Relaxed structures from a DFT study of the reaction Si (adatom) + Al (top layer) → Si (top layer) + Al (adatom) (incorporation of an adatom) on clean AlN(11-20)

They can include metastable forms and reference structures, such as a clean host or a free molecule. Learned potentials proposed many of the starting structures, and made any amorphous part.

A slab (Al40H16N40Si), relaxed in r2SCAN+rVV10 with the first 32 atoms held:
97
Lattice="10.7519 0 0 0 9.9456 0 0 0 22.5" pbc="T T F"
H 3.729 1.994 6
H 9.105 1.994 6
H 1.647 4.48 6
H 7.022 4.48 6
H 3.729 6.966 6
H 9.105 6.966 6
H 1.647 9.453 6
H 7.022 9.453 6
H 1.376 2.213 6.469
H 6.752 2.213 6.469
H 4 4.699 6.469
H 9.376 4.699 6.469
H 1.376 7.186 6.469
H 6.752 7.186 6.469
H 4 9.672 6.469
H 9.376 9.672 6.469
Al 0.896 0 7.3
Al 6.272 0 7.3
N 0.896 1.898 7.3
N 6.272 1.898 7.3
Al 4.48 2.486 7.3
Al 9.856 2.486 7.3
N 4.48 4.385 7.3
N 9.856 4.385 7.3
Al 0.896 4.973 7.3
Al 6.272 4.973 7.3
N 0.896 6.871 7.3
N 6.272 6.871 7.3
Al 4.48 7.459 7.3
Al 9.856 7.459 7.3
N 4.48 9.357 7.3
N 9.856 9.357 7.3
Al 3.557 0.021 8.846
Al 8.941 0.024 8.846
Al 1.815 2.51 8.849
Al 7.194 2.513 8.833
Al 3.561 4.997 8.848
Al 8.937 4.992 8.845
Al 1.817 7.481 8.849
Al 7.194 7.476 8.847
N 3.597 1.91 8.863
N 8.976 1.914 8.867
N 1.781 4.398 8.862
N 7.146 4.399 8.874
N 3.601 6.885 8.866
N 8.975 6.881 8.861
N 1.779 9.37 8.865
N 7.156 9.367 8.86
Al 0.896 0.017 10.405
N 0.928 1.915 10.403
N 6.257 1.898 10.381
Al 4.466 2.514 10.396
Al 9.89 2.505 10.406
N 4.46 4.407 10.401
N 9.855 4.403 10.378
Al 0.897 4.99 10.402
Al 6.252 5 10.423
N 0.92 6.892 10.401
N 6.284 6.896 10.399
Al 4.487 7.475 10.403
Al 9.873 7.472 10.391
N 4.458 9.376 10.399
N 9.854 9.37 10.383
Al 6.253 9.94 10.384
Al 7.226 2.508 11.846
N 8.964 1.889 11.928
N 8.961 6.874 11.945
N 7.175 9.367 11.949
Al 3.574 0.004 12.009
Al 8.964 0.002 11.975
N 3.596 1.901 11.987
Al 1.772 2.498 12.036
N 1.805 4.393 11.97
N 7.169 4.375 11.96
Al 3.592 4.999 12.018
Al 8.952 4.977 11.97
N 3.594 6.898 11.981
Al 7.181 7.443 12.008
Al 1.805 7.469 12.013
N 1.792 9.37 11.986
Al 0.716 0.122 13.338
Al 6.176 0.078 13.325
Al 4.614 2.642 13.32
Al 0.732 5.069 13.32
Al 10.005 7.549 13.321
Al 4.672 7.569 13.333
N 9.848 4.368 13.444
N 0.832 1.889 13.504
Al 9.866 2.545 13.506
N 4.504 4.389 13.491
N 0.892 6.841 13.493
N 6.294 6.846 13.506
N 9.842 9.319 13.473
N 4.53 9.365 13.492
N 6.35 1.922 13.552
Al 6.237 5.022 13.57
Si 7.501 2.987 14.556

A slab (Al40H16N40Si), relaxed in r2SCAN+rVV10 with the first 32 atoms held:
97
Lattice="10.7519 0 0 0 9.9456 0 0 0 22.5" pbc="T T F"
H 3.729 1.994 6
H 9.105 1.994 6
H 1.647 4.48 6
H 7.022 4.48 6
H 3.729 6.966 6
H 9.105 6.966 6
H 1.647 9.453 6
H 7.022 9.453 6
H 1.376 2.213 6.469
H 6.752 2.213 6.469
H 4 4.699 6.469
H 9.376 4.699 6.469
H 1.376 7.186 6.469
H 6.752 7.186 6.469
H 4 9.672 6.469
H 9.376 9.672 6.469
Al 0.896 0 7.3
Al 6.272 0 7.3
N 0.896 1.898 7.3
N 6.272 1.898 7.3
Al 4.48 2.486 7.3
Al 9.856 2.486 7.3
N 4.48 4.385 7.3
N 9.856 4.385 7.3
Al 0.896 4.973 7.3
Al 6.272 4.973 7.3
N 0.896 6.871 7.3
N 6.272 6.871 7.3
Al 4.48 7.459 7.3
Al 9.856 7.459 7.3
N 4.48 9.357 7.3
N 9.856 9.357 7.3
Al 3.558 0.023 8.847
Al 8.94 0.02 8.847
Al 1.815 2.509 8.848
Al 7.192 2.514 8.841
Al 3.559 4.992 8.848
Al 8.937 4.999 8.843
Al 7.196 7.478 8.839
N 3.598 1.91 8.864
N 8.973 1.909 8.861
N 1.778 4.397 8.864
N 7.15 4.404 8.867
N 3.598 6.882 8.864
N 8.981 6.888 8.871
Al 1.814 7.481 8.851
N 1.779 9.37 8.865
N 7.154 9.365 8.862
Al 0.896 0.015 10.406
Al 6.256 0.025 10.381
N 0.917 1.916 10.399
N 6.278 1.915 10.381
Al 4.483 2.501 10.4
Al 9.873 2.5 10.39
N 4.454 4.4 10.402
N 9.853 4.398 10.378
Al 0.896 4.992 10.403
Al 6.249 4.981 10.41
N 0.929 6.889 10.407
N 6.268 6.888 10.393
Al 4.475 7.479 10.396
Al 9.888 7.478 10.415
N 4.463 9.376 10.4
N 9.852 9.377 10.39
N 8.961 1.907 11.949
N 7.156 4.38 11.944
N 8.957 6.87 11.943
Al 7.219 7.499 11.897
N 7.175 9.377 11.944
Al 8.969 0.009 11.993
N 3.583 1.894 11.976
Al 1.798 2.497 12.009
Al 7.185 2.495 11.967
N 1.79 4.398 11.982
Al 3.582 4.977 12.016
Al 8.94 4.971 11.952
N 3.604 6.874 11.988
Al 1.778 7.468 12.042
N 1.8 9.363 11.981
Al 3.578 9.939 12.014
Al 0.72 0.102 13.329
Al 6.142 0.137 13.306
Al 4.617 2.602 13.33
Al 9.996 2.591 13.325
Al 0.718 5.112 13.329
Al 4.688 7.539 13.31
N 0.884 1.879 13.49
N 6.268 1.906 13.471
N 4.487 4.374 13.506
N 9.833 4.37 13.463
Al 6.22 4.879 13.502
N 6.387 6.843 13.489
N 0.835 6.875 13.507
Al 9.865 7.538 13.531
N 4.538 9.301 13.49
N 9.84 9.355 13.483
Si 7.76 6.335 14.604

A slab (Al40H16N40Si), relaxed in r2SCAN+rVV10 with the first 32 atoms held:
97
Lattice="10.7519 0 0 0 9.9456 0 0 0 22.5" pbc="T T F"
H 3.729 1.994 6
H 9.105 1.994 6
H 1.647 4.48 6
H 7.022 4.48 6
H 3.729 6.966 6
H 9.105 6.966 6
H 1.647 9.453 6
H 7.022 9.453 6
H 1.376 2.213 6.469
H 6.752 2.213 6.469
H 4 4.699 6.469
H 9.376 4.699 6.469
H 1.376 7.186 6.469
H 6.752 7.186 6.469
H 4 9.672 6.469
H 9.376 9.672 6.469
Al 0.896 0 7.3
Al 6.272 0 7.3
N 0.896 1.898 7.3
N 6.272 1.898 7.3
Al 4.48 2.486 7.3
Al 9.856 2.486 7.3
N 4.48 4.385 7.3
N 9.856 4.385 7.3
Al 0.896 4.973 7.3
Al 6.272 4.973 7.3
N 0.896 6.871 7.3
N 6.272 6.871 7.3
Al 4.48 7.459 7.3
Al 9.856 7.459 7.3
N 4.48 9.357 7.3
N 9.856 9.357 7.3
Al 3.561 0.022 8.848
Al 8.935 0.028 8.842
Al 1.817 2.506 8.849
Al 7.19 2.512 8.843
Al 8.932 4.991 8.839
Al 1.818 7.482 8.847
Al 7.187 7.479 8.847
N 3.598 1.91 8.864
N 8.978 1.918 8.867
N 1.778 4.396 8.864
N 7.147 4.401 8.871
Al 3.562 4.994 8.851
N 3.597 6.883 8.865
N 8.973 6.879 8.861
N 1.778 9.369 8.864
N 7.155 9.368 8.861
Al 0.893 0.014 10.4
Al 6.254 0.013 10.39
N 0.922 1.913 10.402
N 6.275 1.911 10.378
Al 4.48 2.505 10.403
Al 9.879 2.494 10.41
N 4.447 4.403 10.408
N 9.859 4.402 10.392
Al 0.901 4.993 10.395
Al 6.239 4.992 10.416
N 0.913 6.889 10.4
N 6.275 6.89 10.39
Al 4.48 7.474 10.406
Al 9.871 7.484 10.381
N 4.459 9.375 10.399
N 9.85 9.374 10.381
N 8.972 1.893 11.943
N 7.17 4.383 11.942
Al 8.909 5.012 11.897
N 8.953 6.89 11.943
N 7.167 9.366 11.949
Al 3.578 0.01 12.009
Al 8.943 0.009 11.967
N 3.586 1.912 11.982
Al 1.794 2.491 12.016
Al 7.188 2.484 11.952
N 1.772 4.387 11.988
Al 3.598 4.981 12.042
N 3.575 6.876 11.98
Al 1.798 7.452 12.014
Al 7.16 7.467 11.993
N 1.793 9.353 11.976
Al 0.758 0.116 13.33
Al 6.132 0.103 13.326
Al 4.658 2.625 13.329
Al 0.689 5.052 13.31
Al 4.656 7.56 13.329
Al 9.986 7.596 13.306
N 0.887 1.888 13.505
N 6.295 1.882 13.463
Al 9.906 2.394 13.503
N 4.542 4.388 13.506
N 9.741 4.357 13.489
Al 6.264 5.05 13.531
N 0.838 6.814 13.49
N 6.287 6.867 13.483
N 4.492 9.337 13.49
N 9.86 9.364 13.47
Si 8.367 3.851 14.605

A slab (Al40H16N40Si), relaxed in r2SCAN+rVV10 with the first 32 atoms held:
97
Lattice="10.7519 0 0 0 9.9456 0 0 0 22.5" pbc="T T F"
H 3.729 1.994 6
H 9.105 1.994 6
H 1.647 4.48 6
H 7.022 4.48 6
H 3.729 6.966 6
H 9.105 6.966 6
H 1.647 9.453 6
H 7.022 9.453 6
H 1.376 2.213 6.469
H 6.752 2.213 6.469
H 4 4.699 6.469
H 9.376 4.699 6.469
H 1.376 7.186 6.469
H 6.752 7.186 6.469
H 4 9.672 6.469
H 9.376 9.672 6.469
Al 0.896 0 7.3
Al 6.272 0 7.3
N 0.896 1.898 7.3
N 6.272 1.898 7.3
Al 4.48 2.486 7.3
Al 9.856 2.486 7.3
N 4.48 4.385 7.3
N 9.856 4.385 7.3
Al 0.896 4.973 7.3
Al 6.272 4.973 7.3
N 0.896 6.871 7.3
N 6.272 6.871 7.3
Al 4.48 7.459 7.3
Al 9.856 7.459 7.3
N 4.48 9.357 7.3
N 9.856 9.357 7.3
Al 3.559 0.022 8.848
Al 8.934 0.019 8.846
Al 1.818 2.51 8.846
Al 7.192 2.507 8.842
Al 3.566 5 8.849
Al 8.935 4.995 8.84
Al 1.815 7.482 8.848
Al 7.186 7.479 8.849
N 3.6 1.913 8.865
N 8.975 1.909 8.862
N 1.785 4.399 8.864
N 7.151 4.396 8.864
N 3.601 6.887 8.869
N 8.968 6.882 8.862
N 1.776 9.371 8.864
N 7.152 9.367 8.866
Al 0.884 0.017 10.399
Al 6.255 0.003 10.399
N 0.917 1.918 10.395
N 6.285 1.902 10.385
Al 4.493 2.499 10.397
Al 9.874 2.497 10.391
N 4.471 4.401 10.41
N 9.855 4.399 10.379
Al 0.892 4.995 10.393
Al 6.262 4.996 10.397
N 0.896 6.892 10.39
N 6.277 6.889 10.396
Al 4.48 7.486 10.421
Al 9.852 7.476 10.397
N 4.459 9.385 10.398
N 9.838 9.373 10.394
N 7.212 4.344 11.911
Al 3.576 0.001 12.011
N 3.591 1.923 11.977
N 8.973 1.883 11.955
Al 1.803 2.498 12
Al 7.199 2.459 11.961
N 1.794 4.396 11.971
Al 3.563 5.031 11.97
Al 8.972 4.978 11.964
N 3.56 6.901 11.955
N 8.93 6.875 11.965
Al 1.789 7.474 11.993
Al 7.129 7.451 12.014
N 1.785 9.374 11.967
N 7.154 9.354 11.982
Al 8.943 9.936 11.998
Al 0.736 0.109 13.332
Al 6.1 0.123 13.328
Al 4.633 2.593 13.336
Al 10.008 2.588 13.323
Al 0.726 5.089 13.322
Al 9.989 7.569 13.325
Al 6.354 4.939 13.392
N 6.179 6.745 13.435
N 0.896 1.881 13.491
N 6.277 1.909 13.472
N 4.491 4.407 13.5
N 9.845 4.358 13.47
N 0.868 6.854 13.472
Al 4.491 7.531 13.499
N 4.481 9.35 13.496
N 9.85 9.338 13.491
Si 4.784 5.598 15.006

A slab (Al40H16N40Si), relaxed in r2SCAN+rVV10 with the first 32 atoms held:
97
Lattice="10.7519 0 0 0 9.9456 0 0 0 22.5" pbc="T T F"
H 3.729 1.994 6
H 9.105 1.994 6
H 1.647 4.48 6
H 7.022 4.48 6
H 3.729 6.966 6
H 9.105 6.966 6
H 1.647 9.453 6
H 7.022 9.453 6
H 1.376 2.213 6.469
H 6.752 2.213 6.469
H 4 4.699 6.469
H 9.376 4.699 6.469
H 1.376 7.186 6.469
H 6.752 7.186 6.469
H 4 9.672 6.469
H 9.376 9.672 6.469
Al 0.896 0 7.3
Al 6.272 0 7.3
N 0.896 1.898 7.3
N 6.272 1.898 7.3
Al 4.48 2.486 7.3
Al 9.856 2.486 7.3
N 4.48 4.385 7.3
N 9.856 4.385 7.3
Al 0.896 4.973 7.3
Al 6.272 4.973 7.3
N 0.896 6.871 7.3
N 6.272 6.871 7.3
Al 4.48 7.459 7.3
Al 9.856 7.459 7.3
N 4.48 9.357 7.3
N 9.856 9.357 7.3
Al 3.558 0.022 8.848
Al 8.938 0.017 8.849
Al 1.818 2.507 8.848
Al 7.191 2.508 8.846
Al 3.556 4.998 8.843
Al 8.937 5 8.84
Al 1.809 7.483 8.849
Al 7.194 7.482 8.836
N 3.599 1.91 8.868
N 8.975 1.908 8.86
N 1.776 4.396 8.868
N 7.154 4.397 8.87
N 3.59 6.885 8.857
N 8.98 6.886 8.872
N 1.775 9.372 8.867
N 7.154 9.371 8.861
Al 0.89 0.015 10.406
Al 6.258 0.012 10.394
N 0.923 1.918 10.405
N 6.282 1.915 10.392
Al 4.486 2.502 10.404
Al 9.877 2.481 10.386
N 4.449 4.399 10.392
N 9.861 4.384 10.39
Al 0.907 4.995 10.407
Al 6.233 4.998 10.395
N 0.908 6.888 10.397
N 6.266 6.89 10.358
Al 4.473 7.481 10.391
Al 9.869 7.479 10.43
N 4.457 9.383 10.403
N 9.845 9.379 10.397
N 8.954 1.9 11.944
Al 8.922 4.986 11.895
N 3.547 6.875 11.947
Al 7.179 7.448 11.938
N 7.166 9.339 11.949
Al 3.574 0.01 12.019
N 3.599 1.922 12.004
Al 1.808 2.49 12.019
Al 7.177 2.487 11.984
N 1.796 4.388 12.008
N 7.133 4.402 11.957
Al 3.614 4.992 12.01
N 8.955 6.86 11.964
Al 1.76 7.477 12.016
N 1.79 9.379 11.98
Al 8.95 9.923 12.006
Al 0.711 0.1 13.334
Al 6.131 0.079 13.319
Al 4.703 2.611 13.332
Al 9.972 2.552 13.32
Al 0.723 5.115 13.331
N 6.212 6.76 13.341
Al 4.612 7.541 13.286
N 4.673 4.402 13.441
N 6.304 1.84 13.475
N 0.867 1.888 13.496
N 9.774 4.365 13.531
Si 6.309 5.04 13.497
N 0.853 6.867 13.489
N 4.498 9.306 13.491
N 9.835 9.343 13.503
Al 9.869 7.516 13.612
Al 8.535 5.46 14.67

A slab (Al40H16N40Si), relaxed in r2SCAN+rVV10 with the first 32 atoms held:
97
Lattice="10.7519 0 0 0 9.9456 0 0 0 22.5" pbc="T T F"
H 3.729 1.994 6
H 9.105 1.994 6
H 1.647 4.48 6
H 7.022 4.48 6
H 3.729 6.966 6
H 9.105 6.966 6
H 1.647 9.453 6
H 7.022 9.453 6
H 1.376 2.213 6.469
H 6.752 2.213 6.469
H 4 4.699 6.469
H 9.376 4.699 6.469
H 1.376 7.186 6.469
H 6.752 7.186 6.469
H 4 9.672 6.469
H 9.376 9.672 6.469
Al 0.896 0 7.3
Al 6.272 0 7.3
N 0.896 1.898 7.3
N 6.272 1.898 7.3
Al 4.48 2.486 7.3
Al 9.856 2.486 7.3
N 4.48 4.385 7.3
N 9.856 4.385 7.3
Al 0.896 4.973 7.3
Al 6.272 4.973 7.3
N 0.896 6.871 7.3
N 6.272 6.871 7.3
Al 4.48 7.459 7.3
Al 9.856 7.459 7.3
N 4.48 9.357 7.3
N 9.856 9.357 7.3
Al 3.559 0.023 8.848
Al 8.939 0.028 8.845
Al 7.194 2.509 8.844
Al 3.556 4.994 8.843
Al 8.936 4.99 8.844
Al 1.814 7.482 8.847
Al 7.192 7.482 8.839
N 3.597 1.91 8.865
N 8.98 1.916 8.869
Al 1.814 2.506 8.851
N 1.775 4.396 8.867
N 7.15 4.398 8.871
N 3.594 6.884 8.861
N 8.974 6.879 8.861
N 1.777 9.37 8.867
N 7.156 9.371 8.863
Al 0.893 0.016 10.406
Al 6.259 0.012 10.395
N 0.923 1.915 10.404
N 6.28 1.913 10.386
Al 4.482 2.499 10.401
Al 9.877 2.491 10.421
N 4.451 4.397 10.39
N 9.852 4.397 10.395
Al 0.897 4.988 10.406
Al 6.236 4.995 10.399
N 0.911 6.887 10.399
N 6.273 6.891 10.373
Al 4.48 7.482 10.393
Al 9.871 7.482 10.385
N 4.46 9.382 10.402
N 9.849 9.375 10.387
Al 8.93 4.991 11.935
N 8.955 6.878 11.943
Al 3.58 0.006 12.021
Al 8.946 0.011 11.983
N 3.587 1.918 11.995
N 8.97 1.899 11.959
Al 1.784 2.491 12.024
Al 7.193 2.481 11.965
N 1.793 4.388 12
N 7.137 4.409 11.963
Al 3.605 4.987 12.001
N 3.572 6.871 11.956
Al 7.173 7.448 11.961
Al 1.795 7.457 12.01
N 7.167 9.342 11.959
N 1.796 9.36 11.982
Al 0.743 0.122 13.336
Al 6.133 0.099 13.323
Al 4.679 2.626 13.316
Al 0.68 5.056 13.318
Al 4.646 7.523 13.303
Al 10.001 7.577 13.306
N 4.655 4.417 13.431
N 6.256 6.746 13.404
N 0.875 1.891 13.504
N 6.286 1.866 13.458
N 9.749 4.376 13.504
Si 6.302 5.022 13.509
N 0.864 6.821 13.488
N 4.515 9.293 13.486
N 9.859 9.34 13.47
Al 9.895 2.449 13.552
Al 8.221 3.851 14.742

A slab (Al40H16N40Si), relaxed in r2SCAN+rVV10 with the first 32 atoms held:
97
Lattice="10.7519 0 0 0 9.9456 0 0 0 22.5" pbc="T T F"
H 3.729 1.994 6
H 9.105 1.994 6
H 1.647 4.48 6
H 7.022 4.48 6
H 3.729 6.966 6
H 9.105 6.966 6
H 1.647 9.453 6
H 7.022 9.453 6
H 1.376 2.213 6.469
H 6.752 2.213 6.469
H 4 4.699 6.469
H 9.376 4.699 6.469
H 1.376 7.186 6.469
H 6.752 7.186 6.469
H 4 9.672 6.469
H 9.376 9.672 6.469
Al 0.896 0 7.3
Al 6.272 0 7.3
N 0.896 1.898 7.3
N 6.272 1.898 7.3
Al 4.48 2.486 7.3
Al 9.856 2.486 7.3
N 4.48 4.385 7.3
N 9.856 4.385 7.3
Al 0.896 4.973 7.3
Al 6.272 4.973 7.3
N 0.896 6.871 7.3
N 6.272 6.871 7.3
Al 4.48 7.459 7.3
Al 9.856 7.459 7.3
N 4.48 9.357 7.3
N 9.856 9.357 7.3
Al 3.561 0.027 8.847
Al 8.939 0.024 8.849
Al 1.815 2.51 8.848
Al 7.194 2.503 8.849
Al 3.547 4.989 8.837
Al 8.947 4.998 8.848
Al 1.813 7.476 8.849
Al 7.196 7.489 8.836
N 3.601 1.914 8.867
N 8.976 1.911 8.865
N 1.763 4.398 8.876
N 7.165 4.394 8.859
N 3.596 6.879 8.857
N 8.975 6.887 8.865
N 1.778 9.367 8.864
N 7.155 9.374 8.868
Al 6.249 4.994 10.349
Al 0.886 0.003 10.398
Al 6.263 0.024 10.404
N 0.89 1.903 10.398
N 6.304 1.924 10.407
Al 4.499 2.493 10.423
Al 9.85 2.508 10.405
N 4.475 4.397 10.364
N 9.83 4.404 10.403
Al 0.885 4.986 10.446
N 0.908 6.888 10.397
N 6.287 6.888 10.383
Al 4.484 7.481 10.384
Al 9.873 7.479 10.397
N 4.473 9.374 10.39
N 9.837 9.379 10.401
Al 1.836 2.491 11.926
Al 3.559 4.961 11.942
N 3.578 6.854 11.934
Al 3.584 0.012 11.998
Al 8.949 0.012 12.011
N 3.599 1.897 11.955
N 8.957 1.913 11.987
Al 7.141 2.474 12.047
N 1.798 4.371 11.983
N 7.158 4.418 11.988
Al 9.001 5.004 12.02
N 8.964 6.891 11.964
Al 1.791 7.438 12.012
Al 7.202 7.48 11.952
N 1.8 9.359 11.963
N 7.164 9.36 11.982
Si 6.084 5.102 13.135
Al 0.764 0.071 13.333
Al 6.101 0.128 13.34
Al 9.999 2.642 13.337
Al 4.603 7.514 13.305
Al 10.04 7.559 13.328
N 4.624 4.398 13.362
N 6.257 6.733 13.401
N 0.928 1.881 13.543
N 6.218 1.883 13.508
N 9.865 4.395 13.491
N 0.908 6.855 13.503
N 4.506 9.27 13.467
N 9.869 9.342 13.489
Al 4.48 2.526 13.614
Al 0.866 5.022 13.671
Al 2.137 2.984 14.729

A slab (Al40H16N40Si), relaxed in r2SCAN+rVV10 with the first 32 atoms held:
97
Lattice="10.7519 0 0 0 9.9456 0 0 0 22.5" pbc="T T F"
H 3.729 1.994 6
H 9.105 1.994 6
H 1.647 4.48 6
H 7.022 4.48 6
H 3.729 6.966 6
H 9.105 6.966 6
H 1.647 9.453 6
H 7.022 9.453 6
H 1.376 2.213 6.469
H 6.752 2.213 6.469
H 4 4.699 6.469
H 9.376 4.699 6.469
H 1.376 7.186 6.469
H 6.752 7.186 6.469
H 4 9.672 6.469
H 9.376 9.672 6.469
Al 0.896 0 7.3
Al 6.272 0 7.3
N 0.896 1.898 7.3
N 6.272 1.898 7.3
Al 4.48 2.486 7.3
Al 9.856 2.486 7.3
N 4.48 4.385 7.3
N 9.856 4.385 7.3
Al 0.896 4.973 7.3
Al 6.272 4.973 7.3
N 0.896 6.871 7.3
N 6.272 6.871 7.3
Al 4.48 7.459 7.3
Al 9.856 7.459 7.3
N 4.48 9.357 7.3
N 9.856 9.357 7.3
Al 3.556 0.016 8.846
Al 8.946 0.024 8.85
Al 7.197 2.5 8.846
Al 3.552 5 8.836
Al 8.94 4.997 8.847
Al 1.814 7.486 8.846
Al 7.194 7.491 8.84
N 3.598 1.908 8.861
N 8.979 1.914 8.865
Al 1.814 2.5 8.852
N 1.772 4.393 8.867
N 7.16 4.391 8.864
N 3.599 6.886 8.865
N 8.972 6.884 8.865
N 1.769 9.372 8.874
N 7.16 9.376 8.862
Al 0.894 0.017 10.445
Al 6.268 0.013 10.4
N 0.913 1.921 10.402
N 6.294 1.923 10.404
Al 4.488 2.487 10.394
Al 9.872 2.5 10.401
N 4.469 4.39 10.373
N 9.824 4.404 10.407
Al 0.879 4.971 10.401
Al 6.242 5.001 10.352
N 0.89 6.871 10.394
N 6.293 6.886 10.387
Al 4.492 7.487 10.418
Al 9.855 7.486 10.398
N 4.478 9.381 10.377
N 9.847 9.378 10.393
Al 3.56 4.996 11.938
N 3.586 6.858 11.934
Al 1.828 7.478 11.921
Al 8.988 0.021 12.006
N 3.593 1.896 11.968
N 8.963 1.925 11.962
Al 1.796 2.45 12.026
Al 7.188 2.469 12.007
N 1.802 4.376 11.974
N 7.13 4.415 12.007
Al 8.963 4.989 12.019
N 8.959 6.875 11.983
Al 7.163 7.476 11.985
N 1.798 9.355 11.98
N 7.199 9.353 11.953
Al 3.585 9.92 12
Si 6.057 5.11 13.169
Al 6.15 0.094 13.308
Al 4.669 2.535 13.31
Al 10.032 2.575 13.338
Al 0.758 5.046 13.335
Al 10.004 7.623 13.324
N 4.598 4.342 13.385
N 6.187 6.731 13.415
N 4.558 9.3 13.419
N 0.905 1.88 13.516
N 6.307 1.863 13.498
N 9.867 4.362 13.489
N 0.921 6.854 13.526
N 9.864 9.372 13.487
Al 4.425 7.48 13.607
Al 0.872 0.043 13.668
Al 2.124 7.936 14.76

A slab (Al40H16N40Si), relaxed in r2SCAN+rVV10 with the first 32 atoms held:
97
Lattice="10.7519 0 0 0 9.9456 0 0 0 22.5" pbc="T T F"
H 3.729 1.994 6
H 9.105 1.994 6
H 1.647 4.48 6
H 7.022 4.48 6
H 3.729 6.966 6
H 9.105 6.966 6
H 1.647 9.453 6
H 7.022 9.453 6
H 1.376 2.213 6.469
H 6.752 2.213 6.469
H 4 4.699 6.469
H 9.376 4.699 6.469
H 1.376 7.186 6.469
H 6.752 7.186 6.469
H 4 9.672 6.469
H 9.376 9.672 6.469
Al 0.896 0 7.3
Al 6.272 0 7.3
N 0.896 1.898 7.3
N 6.272 1.898 7.3
Al 4.48 2.486 7.3
Al 9.856 2.486 7.3
N 4.48 4.385 7.3
N 9.856 4.385 7.3
Al 0.896 4.973 7.3
Al 6.272 4.973 7.3
N 0.896 6.871 7.3
N 6.272 6.871 7.3
Al 4.48 7.459 7.3
Al 9.856 7.459 7.3
N 4.48 9.357 7.3
N 9.856 9.357 7.3
Al 3.56 0.024 8.848
Al 8.939 0.027 8.848
Al 1.808 2.507 8.85
Al 7.199 2.494 8.847
Al 3.549 4.995 8.834
Al 8.941 4.99 8.85
Al 1.813 7.483 8.847
Al 7.194 7.494 8.838
N 3.593 1.912 8.859
N 8.985 1.913 8.873
N 1.769 4.398 8.868
N 7.159 4.389 8.86
N 3.596 6.883 8.862
N 8.973 6.881 8.864
N 1.779 9.37 8.865
N 7.151 9.378 8.87
Al 6.243 4.992 10.348
Al 0.903 0.024 10.404
Al 6.255 0.018 10.43
N 0.909 1.919 10.394
N 6.281 1.922 10.386
Al 4.484 2.49 10.393
Al 9.863 2.5 10.444
N 4.461 4.399 10.379
N 9.827 4.406 10.409
Al 0.876 4.986 10.405
N 0.913 6.886 10.397
N 6.279 6.88 10.378
Al 4.485 7.491 10.389
Al 9.871 7.463 10.395
N 4.457 9.381 10.4
N 9.862 9.362 10.395
Al 8.926 0.017 11.927
Al 3.55 4.991 11.942
Al 7.194 7.481 11.948
Al 3.611 0.01 12.037
N 3.566 1.914 11.96
N 8.96 1.899 11.974
Al 7.179 2.433 12.003
Al 1.769 2.498 12.01
N 1.795 4.398 11.972
N 7.127 4.396 11.992
Al 8.971 4.954 12.035
N 3.581 6.874 11.957
N 8.957 6.865 11.968
Al 1.798 7.471 12.003
N 7.165 9.342 11.952
N 1.796 9.365 11.984
Si 6.065 5.074 13.153
Al 0.76 0.161 13.33
Al 4.649 2.555 13.293
Al 0.715 5.06 13.335
Al 9.999 7.538 13.335
Al 4.618 7.571 13.321
N 4.576 4.374 13.405
N 6.225 6.701 13.382
N 0.893 1.913 13.492
N 6.25 1.869 13.45
N 9.845 4.36 13.512
N 0.887 6.845 13.485
N 4.551 9.32 13.497
N 9.836 9.344 13.526
Al 6.29 0.037 13.627
Al 9.881 2.521 13.681
Al 8.62 0.474 14.769

A slab (Al40H16N40Si), relaxed in r2SCAN+rVV10 with the first 32 atoms held:
97
Lattice="10.7519 0 0 0 9.9456 0 0 0 22.5" pbc="T T F"
H 3.729 1.994 6
H 9.105 1.994 6
H 1.647 4.48 6
H 7.022 4.48 6
H 3.729 6.966 6
H 9.105 6.966 6
H 1.647 9.453 6
H 7.022 9.453 6
H 1.376 2.213 6.469
H 6.752 2.213 6.469
H 4 4.699 6.469
H 9.376 4.699 6.469
H 1.376 7.186 6.469
H 6.752 7.186 6.469
H 4 9.672 6.469
H 9.376 9.672 6.469
Al 0.896 0 7.3
Al 6.272 0 7.3
N 0.896 1.898 7.3
N 6.272 1.898 7.3
Al 4.48 2.486 7.3
Al 9.856 2.486 7.3
N 4.48 4.385 7.3
N 9.856 4.385 7.3
Al 0.896 4.973 7.3
Al 6.272 4.973 7.3
N 0.896 6.871 7.3
N 6.272 6.871 7.3
Al 4.48 7.459 7.3
Al 9.856 7.459 7.3
N 4.48 9.357 7.3
N 9.856 9.357 7.3
Al 3.557 0.022 8.847
Al 8.942 0.018 8.849
Al 1.815 2.508 8.849
Al 7.196 2.51 8.844
Al 3.554 4.995 8.839
Al 8.939 4.999 8.846
Al 7.198 7.481 8.836
N 3.598 1.909 8.865
N 8.977 1.908 8.862
N 1.774 4.396 8.867
N 7.153 4.399 8.87
N 3.592 6.884 8.859
N 8.98 6.887 8.872
Al 1.808 7.481 8.852
N 1.777 9.371 8.866
N 7.155 9.369 8.863
Al 0.893 0.016 10.407
Al 6.263 0.02 10.391
N 0.92 1.919 10.403
N 6.287 1.918 10.393
Al 4.489 2.499 10.396
Al 9.873 2.496 10.395
N 4.458 4.397 10.382
N 9.844 4.396 10.39
Al 0.893 4.989 10.409
Al 6.242 4.988 10.398
N 0.916 6.886 10.403
N 6.267 6.885 10.372
Al 4.475 7.484 10.385
Al 9.876 7.474 10.427
N 4.466 9.382 10.399
N 9.85 9.375 10.393
Al 7.199 7.465 11.908
Al 3.58 0.001 12.014
N 3.597 1.909 11.986
N 8.961 1.901 11.953
Al 1.806 2.496 12.014
Al 7.19 2.486 11.989
N 1.813 4.396 11.989
N 7.122 4.4 11.98
Al 3.598 4.989 11.977
Al 8.948 4.974 11.974
N 3.58 6.873 11.957
N 8.954 6.867 11.964
Al 1.77 7.47 12.028
N 7.172 9.348 11.952
N 1.804 9.366 11.972
Al 8.966 9.94 12.001
Al 0.732 0.098 13.329
Al 6.139 0.103 13.313
Al 4.67 2.6 13.319
Al 10.008 2.577 13.329
Al 0.725 5.109 13.329
Al 4.648 7.537 13.283
N 4.619 4.396 13.42
N 6.29 6.76 13.41
N 0.9 1.873 13.494
N 6.285 1.862 13.474
N 9.852 4.351 13.461
Si 6.256 4.945 13.488
N 0.853 6.871 13.502
N 4.522 9.296 13.49
N 9.854 9.353 13.483
Al 9.882 7.535 13.565
Al 7.805 6.262 14.721
